Relaxed crystal structures

BeSnP2 (I-42d), relaxed in r2SCAN:
{"group": "I-42d", "cell": {"a": 5.41, "c": 10.879}, "sites": [["Be", "4a", 0, 0, 0], ["Sn", "4b", 0, 0, 0.5], ["P", "8d", 0.199, 0.25, 0.125]]}

B2AsP (I-42d), relaxed in r2SCAN:
{"group": "I-42d", "cell": {"a": 4.659, "c": 9.302}, "sites": [["P", "4a", 0, 0, 0], ["As", "4b", 0, 0, 0.5], ["B", "8d", 0.2312, 0.25, 0.125]]}

GaAlP2 (I-42d), relaxed in r2SCAN:
{"group": "I-42d", "cell": {"a": 5.463, "c": 10.932}, "sites": [["Al", "4a", 0, 0, 0], ["Ga", "4b", 0, 0, 0.5], ["P", "8d", 0.25, 0.25, 0.125]]}

BeGeP2 (Pna21), relaxed in r2SCAN:
{"group": "Pna2_1", "cell": {"a": 6.337, "b": 7.305, "c": 6.054}, "sites": [["Be", "4a", 0.0844, 0.1248, 0], ["Ge", "4a", 0.0837, 0.6252, 1.0007], ["P", "4a", 0.0749, 0.1123, 0.361], ["P", "4a", 0.0912, 0.6378, 0.387]]}

BeGeP2 (Pmma), relaxed in r2SCAN:
{"group": "Pmma", "cell": {"a": 3.716, "b": 3.67, "c": 10.269}, "sites": [["Ge", "2e", 0.25, 0, 0.073], ["P", "2f", 0.25, 0.5, 0.2125], ["Be", "2f", 0.25, 0.5, 0.6764], ["P", "2e", 0.25, 0, 0.5664]]}
